Relaxed point defects in Cs2TiCu2Se4 (P42/mcm)

Each is one defect in a periodic cell, named by the atoms that it adds and removes. Nearby atoms may have rearranged, and its site needn't be the most stable one. Unless it was free, the lattice is the bulk crystal's, which may come from another functional.

One Se vacancy (Cs16Cu16Se31Ti8), relaxed in r2SCAN:
71
Lattice="11.7319 0 0 0 11.7319 0 11.7319 11.7319 14.4515" pbc="T T T"
Cs 10.205 1.581 0.028
Cs 7.378 10.25 0.008
Se 10.268 4.577 2.131
Se 4.481 4.485 2.201
Se 13.153 7.286 2.204
Se 7.24 7.361 2.242
Se 10.434 10.411 2.218
Se 4.347 10.438 2.281
Se 7.292 13.164 2.258
Ti 11.726 5.837 3.498
Cu 2.933 5.869 3.542
Cu 8.796 5.929 3.53
Cu 5.887 2.977 3.572
Ti 5.86 5.911 3.564
Cu 11.762 8.781 3.569
Cu 5.783 8.857 3.579
Cu 8.819 11.733 3.595
Ti 5.85 11.782 3.595
Cu 14.542 11.92 3.582
Cu 13.124 13.879 3.612
Ti 11.774 11.691 3.763
Se 13.186 4.322 4.734
Se 7.284 4.508 4.895
Se 10.364 7.244 4.905
Se 4.423 7.292 4.908
Se 7.244 10.335 4.907
Se 4.45 13.216 4.918
Se 13.158 10.235 4.996
Se 10.322 13.059 5.003
Cs 10.238 16.057 7.14
Cs 13.256 7.332 7.18
Cs 7.384 7.397 7.176
Cs 10.191 10.183 7.245
Cs 16.082 10.231 7.21
Cs 7.389 13.271 7.196
Cs 16.073 16.103 7.177
Cs 13.257 13.234 7.26
Se 13.144 10.333 9.506
Se 19.006 10.349 9.483
Se 10.326 13.155 9.496
Se 16.183 13.163 9.492
Se 13.143 16.187 9.477
Se 19.007 16.205 9.462
Se 10.325 19.015 9.469
Se 16.184 19.032 9.465
Cu 11.722 8.81 10.826
Cu 17.593 8.822 10.811
Ti 11.731 11.747 10.841
Cu 8.797 11.755 10.831
Cu 14.663 11.752 10.841
Ti 17.6 11.757 10.827
Cu 11.731 14.676 10.832
Cu 17.602 14.689 10.816
Cu 8.797 17.611 10.803
Ti 11.731 17.606 10.811
Cu 14.665 17.614 10.803
Ti 17.598 17.62 10.802
Se 16.188 16.214 12.148
Se 19.009 19.033 12.138
Se 10.313 10.341 12.17
Se 16.194 10.343 12.168
Se 13.138 13.16 12.196
Se 19.01 13.171 12.167
Se 10.317 16.204 12.151
Se 13.142 19.016 12.152
Cs 16.088 13.288 14.434
Cs 13.244 16.115 14.419
Cs 19.115 16.129 14.415
Cs 16.087 19.155 14.418
Cs 21.927 19.175 14.408
Cs 13.269 21.937 14.413
